Relaxed surfaces of Al4SnSb2Te (I-42m)

Miller indices refer to the conventional cell with roughly a = 6.2 Å, c = 12.4 Å. A slab's termination, or an adsorbate's site, needn't be the most stable one. Unless it was free, the lattice is the bulk crystal's, which may come from another functional.

A (110) slab (12 Al, 6 Sb, 3 Sn and 3 Te atoms), relaxed in r2SCAN+rVV10 with the first 8 atoms held:
24
Lattice="7.576 0 0 -2.5253 7.1428 0 0 0 25.2873" pbc="T T F"
Al 6.301 0.902 11.514
Sb 3.788 0 11.586
Sb -1.263 3.571 11.586
Al 1.25 4.473 11.659
Te 0 0 13.773
Al 2.58 0.943 13.773
Sn 2.525 3.571 13.773
Al 5.022 4.396 13.773
Sb 3.669 0.157 6.979
Sb 6.126 3.631 6.979
Al 6.025 1.097 7.765
Al 0.768 4.814 7.756
Al 2.552 0.794 9.33
Al 5.153 4.472 9.33
Te 2.534 3.565 9.383
Sn -2.461 7.097 9.454
Sb -1.237 3.537 15.947
Al 1.264 4.463 15.913
Sb 1.304 7.13 15.947
Al 6.386 0.841 16.19
Al 2.025 1.007 17.593
Al 4.776 4.898 17.593
Te 2.469 3.611 18.19
Sn 7.299 0.196 18.657

A (102) slab (20 Al, 10 Sb, 5 Sn and 5 Te atoms), relaxed in r2SCAN+rVV10:
40
Lattice="6.1858 0 0 0 17.4961 0 0 0 23.1222" pbc="T T F"
Sn 2.911 6.594 6.627
Sb 2.97 2.141 6.94
Sb 3.018 10.955 6.942
Te 3.101 15.322 7.2
Al 4.139 4.466 7.613
Al 4.248 8.694 7.641
Al 4.382 13 7.829
Al 4.299 0.094 7.866
Al 1.832 6.599 9.09
Al 1.651 10.919 9.232
Al 1.751 2.165 9.336
Te 0.113 4.374 9.318
Sb 0.144 8.708 9.307
Sn 0.209 13.109 9.447
Sb 0.17 0.009 9.477
Al 1.654 15.294 9.507
Sb 3.206 6.563 11.432
Al 4.704 4.347 11.529
Al 4.83 8.704 11.529
Al 4.704 0.027 11.593
Sn 3.176 2.187 11.561
Te 3.203 10.935 11.561
Al 4.83 13.166 11.593
Sb 3.206 15.307 11.69
Sb 0.17 4.365 13.645
Al 1.654 6.576 13.615
Sn 0.209 8.761 13.675
Te 0.113 0 13.805
Al 1.751 2.209 13.786
Sb 0.144 13.162 13.816
Al 1.651 10.951 13.89
Al 1.832 15.271 14.032
Al 4.299 4.28 15.256
Al 4.382 8.87 15.293
Al 4.248 13.177 15.481
Al 4.139 17.404 15.509
Te 3.101 6.548 15.922
Sb 2.97 2.233 16.182
Sb 3.018 10.915 16.18
Sn 2.911 15.276 16.496

A (101) slab (24 Al, 12 Sb, 6 Sn and 6 Te atoms), relaxed in r2SCAN+rVV10 with the first 22 atoms held:
48
Lattice="7.576 0 0 -2.5253 11.2937 0 0 0 30.8783" pbc="T T F"
Al 6.326 2.197 11.942
Al 1.275 7.844 11.942
Te 5.051 4.517 12.673
Te 0 10.164 12.673
Al 2.471 3.921 13.403
Al 4.996 9.568 13.403
Sb 6.313 0.565 14.056
Sb 1.263 6.212 14.056
Al 3.801 0.05 14.8
Al -1.25 5.697 14.8
Sn 2.525 2.259 15.439
Sn 5.051 7.906 15.439
Al 0.029 1.737 16.078
Al 2.554 7.384 16.078
Sb 6.313 3.953 16.822
Sb 1.263 9.6 16.822
Al 3.801 3.327 17.475
Al -1.25 8.973 17.475
Te 0 0 18.206
Te 2.525 5.647 18.206
Al -0.054 5.051 18.936
Al 2.471 10.697 18.936
Te 2.638 9.026 7.045
Sb 3.802 5.402 8.232
Sb -1.238 10.953 8.249
Al 0.42 8.922 8.321
Al 4.547 3.044 8.876
Al 3.964 10.032 9.045
Al 1.628 4.838 9.624
Sn -0.064 6.82 9.851
Sn 5.122 0.831 10.007
Al 2.498 0.518 10.441
Al 5.018 6.26 10.522
Sb 1.291 2.788 11.275
Sb 3.79 8.503 11.277
Sb 3.736 1.679 19.592
Sb -1.228 7.372 19.611
Al 1.248 1.108 20.406
Al 3.861 6.738 20.391
Sn 2.377 8.909 20.877
Sn -0.046 3.332 21.004
Al 4.922 3.36 21.263
Al -0.071 8.449 21.82
Al 4.358 9.959 22.144
Al 1.222 5.088 22.486
Sb 3.846 5.295 22.632
Sb -0.928 10.9 22.636
Te -0.025 6.86 23.856

A (211) slab (16 Al, 8 Sb, 4 Sn and 4 Te atoms), relaxed in r2SCAN+rVV10 with the first 12 atoms held:
32
Lattice="7.576 0 0 0 11.5726 0 0 0 24.6779" pbc="T T F"
Al 5.105 7.393 10.432
Te 2.525 8.266 10.789
Al 3.775 3.325 11.056
Sb 1.263 4.133 11.464
Al 2.496 10.809 11.827
Sn 0 0 12.138
Al 1.25 6.577 12.539
Sb 6.313 7.44 12.813
Al 0.054 2.434 13.132
Te 5.051 3.306 13.488
Al 6.301 9.938 13.756
Sb 3.788 10.746 14.163
Sb 1.068 6.201 7.175
Al 3.386 5.538 7.941
Te 7.533 1.613 7.98
Al 0.968 8.668 8.543
Sb 5.944 9.108 8.57
Al 1.757 11.305 8.577
Al 0.247 4.212 8.974
Sn 5.295 4.865 9.52
Al 6.254 11.456 9.81
Sb 3.751 0.809 10.053
Al 5.103 5.802 14.668
Sn 2.514 6.539 14.917
Al 2.094 9.089 15.308
Al 4.04 1.609 15.358
Sb 1.472 2.431 15.423
Al 0.764 4.887 16.029
Te 7.362 9.936 16.288
Al 7.087 1.065 16.532
Sb 5.997 5.126 17.108
Sn 5.118 2.358 17.745
